Relaxed surfaces of SnFe9 (P4/m)

Miller indices refer to the conventional cell with roughly a = 6.5 Å, c = 3.0 Å. A slab's termination, or an adsorbate's site, needn't be the most stable one. Unless it was free, the lattice is the bulk crystal's, which may come from another functional.

A (100) slab (36 Fe and 4 Sn atoms, net moment 97 μB), relaxed in r2SCAN:
40
Lattice="6.0457 0 0 3.0229 6.4656 0 0 0 27.2111" pbc="T T F"
Sn 6.046 0.081 7.113
Fe 4.643 4.493 7.985
Fe 7.448 4.493 7.985
Fe 3.023 2.615 8.505
Fe 6.046 2.517 8.586
Fe 1.629 0.659 9.141
Fe 4.417 0.659 9.141
Fe 3.023 5.153 9.693
Fe 6.046 5.162 9.764
Fe 1.523 3.229 10.398
Fe 4.523 3.229 10.398
Fe 6.046 1.308 11.024
Fe 3.023 1.308 11.052
Fe 4.506 5.805 11.53
Fe 7.586 5.805 11.53
Fe 3.023 3.934 12.318
Fe 6.046 3.934 12.307
Fe 1.503 2.083 12.902
Fe 4.543 2.083 12.902
Sn 6.046 0.002 13.624
Sn 6.046 6.464 13.587
Fe 4.543 4.383 14.309
Fe 7.549 4.383 14.309
Fe 3.023 2.532 14.893
Fe 6.046 2.532 14.905
Fe 1.54 0.66 15.682
Fe 4.506 0.66 15.682
Fe 3.023 5.158 16.159
Fe 6.046 5.158 16.188
Fe 1.523 3.237 16.814
Fe 4.523 3.237 16.814
Fe 6.046 1.303 17.447
Fe 3.023 1.312 17.518
Fe 4.417 5.806 18.071
Fe 7.675 5.806 18.071
Fe 6.046 3.948 18.625
Fe 3.023 3.85 18.706
Fe 1.403 1.973 19.226
Fe 4.643 1.973 19.226
Sn 6.046 6.385 20.098

A (100) slab (18 Fe and 2 Sn atoms, net moment 49 μB), relaxed in r2SCAN with the first 8 atoms held:
20
Lattice="3.0229 0 0 0 6.4656 0 0 0 26.5234" pbc="T T F"
Fe 0 5.151 11.068
Fe 1.511 0.688 11.515
Fe 0 2.537 12.291
Fe 1.511 4.375 12.918
Sn 0 0 13.606
Fe 1.511 2.091 14.293
Fe 0 3.928 14.921
Fe 1.511 5.778 15.696
Sn 0 0.001 7.032
Fe 1.511 2.12 7.921
Fe 0 3.955 8.541
Fe 1.511 5.781 9.201
Fe 0 1.322 9.678
Fe 1.511 3.24 10.393
Fe 0 1.279 16.175
Fe 1.511 3.196 16.815
Fe 0 5.141 17.506
Fe 1.511 0.593 18.088
Fe 0 2.543 18.64
Fe 1.511 4.435 19.211

A (121) slab (45 Fe and 5 Sn atoms, net moment 122.7 μB), relaxed in r2SCAN:
50
Lattice="7.1373 0 0 2.5606 8.4734 0 0 0 22.8066" pbc="T T F"
Sn 1.34 1.853 6.688
Fe 3.946 2.633 7.203
Fe 8.495 4.597 7.156
Fe 3.637 0.139 7.338
Fe 6.221 3.572 7.315
Fe 8.547 7.037 7.344
Fe 5.984 1.029 7.379
Fe 3.833 5.23 7.355
Fe 6.203 6.118 7.357
Fe 3.835 7.708 7.383
Fe 5.104 4.393 9.243
Fe 2.598 6.21 9.235
Fe 0.096 0.209 9.324
Fe 2.495 0.912 9.326
Fe 7.226 2.661 9.344
Sn 2.552 3.52 9.27
Fe 7.425 5.257 9.307
Fe 4.874 1.871 9.355
Fe 5.044 6.935 9.371
Fe 7.412 7.826 9.369
Fe 6.372 6.163 11.348
Fe 3.862 7.972 11.332
Fe 3.742 0.213 11.442
Fe 6.129 1.073 11.403
Fe 1.379 1.934 11.364
Fe 6.154 3.607 11.411
Sn 3.841 5.31 11.403
Fe 8.665 7.012 11.396
Fe 3.819 2.648 11.475
Fe 8.447 4.457 11.458
Fe 7.407 2.793 13.438
Fe 2.638 3.685 13.435
Fe 0.247 0.275 13.452
Fe 2.626 1.234 13.481
Fe 5.025 1.937 13.483
Fe 7.394 5.363 13.5
Sn 5.129 7.099 13.537
Fe 7.593 7.959 13.463
Fe 5.083 4.41 13.571
Fe 2.578 6.227 13.563
Fe 6.274 1.117 15.427
Fe 3.846 2.911 15.423
Fe 1.479 4.502 15.449
Fe 1.484 2.007 15.468
Fe 6.272 3.583 15.462
Fe 3.849 5.39 15.451
Fe 8.598 7.048 15.492
Fe 3.736 7.987 15.603
Fe 6.324 6.023 15.65
Sn 3.781 0.293 16.119

A (001) slab (36 Fe and 4 Sn atoms, net moment 99.7 μB), relaxed in r2SCAN with the first 20 atoms held:
40
Lattice="6.4656 0 0 0 6.4656 0 0 0 24.8601" pbc="T T F"
Sn 0 0 10.163
Fe 3.928 1.315 10.163
Fe 1.315 2.537 10.163
Fe 5.151 3.928 10.163
Fe 2.537 5.151 10.163
Fe 2.091 0.688 11.674
Fe 5.778 2.091 11.674
Fe 3.233 3.233 11.674
Fe 0.688 4.375 11.674
Fe 4.375 5.778 11.674
Sn 0 0 13.186
Fe 3.928 1.315 13.186
Fe 1.315 2.537 13.186
Fe 5.151 3.928 13.186
Fe 2.537 5.151 13.186
Fe 2.091 0.688 14.697
Fe 5.778 2.091 14.697
Fe 3.233 3.233 14.697
Fe 0.688 4.375 14.697
Fe 4.375 5.778 14.697
Sn 0 0 6.766
Fe 3.932 1.308 7.325
Fe 1.308 2.533 7.325
Fe 5.157 3.932 7.325
Fe 2.533 5.157 7.325
Fe 2.022 0.663 8.633
Fe 5.803 2.022 8.633
Fe 0.663 4.443 8.633
Fe 4.443 5.803 8.633
Fe 3.233 3.233 8.708
Fe 3.955 1.294 16.187
Fe 1.294 2.51 16.187
Fe 5.171 3.955 16.187
Fe 2.51 5.171 16.187
Sn 0 0 16.421
Fe 3.233 3.233 17.574
Fe 2.229 0.773 17.689
Fe 5.693 2.229 17.689
Fe 0.773 4.236 17.689
Fe 4.236 5.693 17.689

A (210) slab (72 Fe and 8 Sn atoms, net moment 196.5 μB), relaxed in r2SCAN:
80
Lattice="3.0229 0 0 0 28.9149 0 0 0 25.846" pbc="T T F"
Fe 1.511 27.422 7.44
Fe 0 10.962 7.609
Fe 0 25.424 7.555
Fe 1.511 9.003 7.899
Fe 1.511 23.457 7.869
Fe 0 7.07 8.126
Fe 0 21.543 8.127
Sn 0 17.387 8.218
Sn 0 2.925 8.299
Fe 1.511 5.187 8.308
Fe 1.511 19.644 8.274
Fe 1.511 0.741 8.897
Fe 1.511 15.278 9.043
Fe 0 13.308 9.205
Fe 0 27.755 9.29
Fe 1.511 11.284 9.362
Fe 1.511 25.692 9.395
Fe 0 9.267 9.826
Fe 0 23.711 9.822
Fe 1.511 7.249 10.069
Fe 1.511 21.716 10.059
Fe 0 5.187 10.238
Fe 0 19.649 10.201
Fe 1.511 17.66 10.617
Fe 1.511 3.197 10.661
Fe 0 1.235 10.877
Fe 0 15.694 10.908
Fe 1.511 13.75 11.17
Fe 1.511 28.247 11.268
Sn 0 11.577 11.531
Sn 0 26.057 11.555
Fe 1.511 9.403 11.819
Fe 1.511 23.868 11.828
Fe 0 7.456 12.066
Fe 1.511 19.88 12.118
Fe 0 21.914 12.06
Fe 1.511 5.419 12.154
Fe 0 3.452 12.637
Fe 0 17.904 12.591
Fe 1.511 1.453 12.913
Fe 1.511 15.896 12.933
Fe 0 13.897 13.209
Fe 0 28.36 13.255
Fe 1.511 11.93 13.692
Fe 1.511 26.384 13.728
Fe 0 9.893 13.78
Fe 0 24.349 13.786
Fe 1.511 7.946 14.027
Fe 1.511 22.395 14.018
Sn 0 5.772 14.315
Sn 0 20.207 14.291
Fe 1.511 18.017 14.578
Fe 1.511 3.599 14.676
Fe 0 1.655 14.938
Fe 0 16.114 14.969
Fe 1.511 14.152 15.185
Fe 1.511 28.604 15.229
Fe 0 12.162 15.608
Fe 0 26.614 15.645
Fe 1.511 10.1 15.777
Fe 1.511 24.548 15.787
Fe 0 8.082 16.02
Fe 0 22.553 16.024
Fe 1.511 6.065 16.484
Fe 1.511 20.572 16.451
Fe 0 4.041 16.641
Fe 0 18.509 16.556
Fe 1.511 2.071 16.803
Fe 1.511 16.608 16.949
Fe 1.511 12.162 17.538
Sn 0 14.424 17.547
Fe 1.511 26.62 17.572
Sn 0 28.877 17.628
Fe 0 10.279 17.72
Fe 0 24.721 17.719
Fe 1.511 8.346 17.947
Fe 1.511 22.807 17.977
Fe 0 6.387 18.237
Fe 0 20.84 18.291
Fe 1.511 18.842 18.406

A (120) slab (72 Fe and 8 Sn atoms, net moment 197.9 μB), relaxed in r2SCAN:
80
Lattice="3.0229 0 0 0 28.9149 0 0 0 25.846" pbc="T T F"
Fe 1.511 1.412 7.391
Fe 1.511 13.19 7.37
Fe 1.511 15.935 7.411
Fe 1.511 24.746 7.378
Fe 1.511 27.523 7.381
Sn 0 5.762 8.286
Sn 0 20.224 8.308
Fe 0 11.621 8.609
Fe 0 23.107 8.624
Fe 0 0.062 8.653
Fe 0 2.893 8.694
Fe 0 8.669 8.684
Fe 0 14.55 8.671
Fe 0 17.378 8.719
Fe 0 26.058 8.689
Fe 1.511 10.011 9.894
Fe 1.511 13.079 9.963
Fe 1.511 24.408 9.956
Fe 1.511 27.568 10.014
Fe 1.511 1.468 10.092
Fe 1.511 4.293 10.064
Fe 1.511 7.274 10.054
Fe 1.511 15.947 10.117
Fe 1.511 18.771 10.101
Fe 1.511 21.717 10.073
Fe 0 5.831 11.39
Fe 0 20.294 11.426
Fe 0 2.91 11.488
Fe 0 8.661 11.487
Sn 0 11.514 11.5
Fe 0 14.425 11.48
Fe 0 17.371 11.511
Fe 0 23.099 11.528
Sn 0 25.968 11.52
Fe 0 28.884 11.489
Fe 1.511 1.365 12.807
Fe 1.511 4.5 12.768
Fe 1.511 15.818 12.827
Fe 1.511 18.955 12.804
Fe 1.511 7.231 12.907
Fe 1.511 21.684 12.939
Fe 1.511 9.96 13.042
Fe 1.511 13.097 13.019
Fe 1.511 27.55 13.039
Fe 1.511 24.414 13.078
Sn 0 2.946 14.326
Fe 0 5.816 14.318
Fe 0 11.544 14.335
Sn 0 17.401 14.346
Fe 0 0.03 14.357
Fe 0 8.621 14.42
Fe 0 14.49 14.366
Fe 0 20.254 14.359
Fe 0 26.005 14.358
Fe 0 23.084 14.456
Fe 1.511 10.144 15.745
Fe 1.511 12.968 15.729
Fe 1.511 1.347 15.832
Fe 1.511 7.198 15.773
Fe 1.511 21.641 15.792
Fe 1.511 24.622 15.782
Fe 1.511 27.447 15.754
Fe 1.511 4.507 15.89
Fe 1.511 15.836 15.883
Fe 1.511 18.904 15.952
Fe 0 11.537 17.127
Fe 0 2.857 17.157
Fe 0 5.808 17.222
Fe 0 14.365 17.175
Fe 0 17.294 17.237
Fe 0 20.246 17.162
Fe 0 26.022 17.152
Fe 0 28.853 17.193
Sn 0 8.691 17.538
Sn 0 23.153 17.56
Fe 1.511 12.98 18.435
Fe 1.511 1.392 18.465
Fe 1.511 4.169 18.468
Fe 1.511 15.725 18.476
Fe 1.511 27.503 18.455

A (111) slab (45 Fe and 5 Sn atoms, net moment 123.3 μB), relaxed in r2SCAN with the first 18 atoms held:
50
Lattice="7.1373 0 0 1.2803 7.0216 0 0 0 26.6461" pbc="T T F"
Fe 2.043 2.996 11.099
Fe 6.875 2.188 11.399
Fe 4.56 1.245 11.636
Fe 2.105 0.631 11.941
Fe 8.145 6.795 12.183
Fe 5.768 5.937 12.425
Fe 3.314 5.323 12.73
Fe 0.998 4.38 12.967
Fe 5.831 3.572 13.267
Sn 3.296 2.75 13.444
Fe 0.762 1.928 13.621
Fe 5.595 1.12 13.92
Fe 3.279 0.177 14.157
Fe 2.105 6.584 14.463
Fe 6.865 5.727 14.705
Fe 4.488 4.869 14.946
Fe 2.033 4.255 15.252
Fe 6.855 3.312 15.489
Fe 2.385 1.849 7.39
Fe 7.155 0.968 7.571
Fe 4.57 0.423 7.859
Sn 5.816 4.747 7.879
Fe 3.502 6.506 8.03
Fe 1.163 5.646 8.307
Fe 3.268 3.997 8.579
Fe 0.95 3.193 8.893
Fe 5.749 2.301 9.039
Fe 3.358 1.651 9.516
Fe 0.991 0.81 9.725
Fe 7.038 7.002 9.922
Fe 4.637 6.317 10.173
Fe 2.275 5.412 10.444
Fe 7.079 4.641 10.642
Sn 4.606 3.814 10.884
Fe 4.549 2.504 15.788
Sn 1.995 1.68 16.004
Fe 6.66 0.86 16.242
Fe 4.326 0.092 16.429
Fe 3.23 6.196 16.725
Fe 7.968 5.514 16.935
Fe 5.603 4.7 17.129
Fe 3.264 3.853 17.437
Fe 0.865 3.204 17.831
Fe 5.627 2.319 17.981
Fe 3.336 1.448 18.298
Fe 6.719 6.847 18.566
Fe 4.378 6.003 18.797
Sn 0.768 0.812 19.032
Fe 1.851 5.138 19.034
Fe 6.546 4.506 19.257

A (130) slab (45 Fe and 5 Sn atoms, net moment 124.1 μB), relaxed in r2SCAN with the first 22 atoms held:
50
Lattice="3.0229 0 0 0 20.4459 0 0 0 25.9649" pbc="T T F"
Fe 0 0.445 10.694
Fe 1.511 7.9 11.229
Fe 0 17.956 11.182
Fe 0 15.09 11.515
Fe 1.511 4.82 11.682
Fe 1.511 2.045 11.96
Sn 0 12.268 11.96
Fe 1.511 19.715 12.239
Fe 0 9.445 12.405
Fe 0 6.579 12.738
Fe 1.511 16.635 12.691
Fe 0 3.644 13.226
Fe 1.511 14.034 13.274
Fe 0 0.778 13.56
Fe 1.511 10.954 13.726
Fe 1.511 8.178 14.005
Sn 0 18.401 14.005
Fe 1.511 5.403 14.283
Fe 0 15.578 14.45
Fe 1.511 2.323 14.736
Fe 0 12.713 14.783
Fe 0 9.778 15.271
Fe 1.511 15.974 7.274
Fe 1.511 13.188 7.621
Sn 0 0.017 7.759
Fe 1.511 10.428 8.052
Fe 0 17.597 8.395
Fe 0 14.795 8.691
Fe 0 11.929 9.131
Fe 1.511 1.754 9.274
Fe 0 9.01 9.551
Fe 1.511 19.134 9.602
Sn 0 6.113 9.762
Fe 1.511 16.369 9.952
Fe 1.511 13.598 10.232
Fe 0 3.312 10.44
Fe 1.511 10.512 10.641
Fe 1.511 20.119 15.36
Fe 0 6.94 15.537
Fe 1.511 17.114 15.769
Fe 1.511 14.271 15.99
Sn 0 4.124 16.217
Fe 0 1.193 16.325
Fe 1.511 11.419 16.39
Fe 1.511 8.583 16.662
Fe 0 18.751 16.895
Fe 0 15.848 17.253
Fe 0 13.056 17.527
Fe 1.511 17.367 18.35
Fe 1.511 14.614 18.674
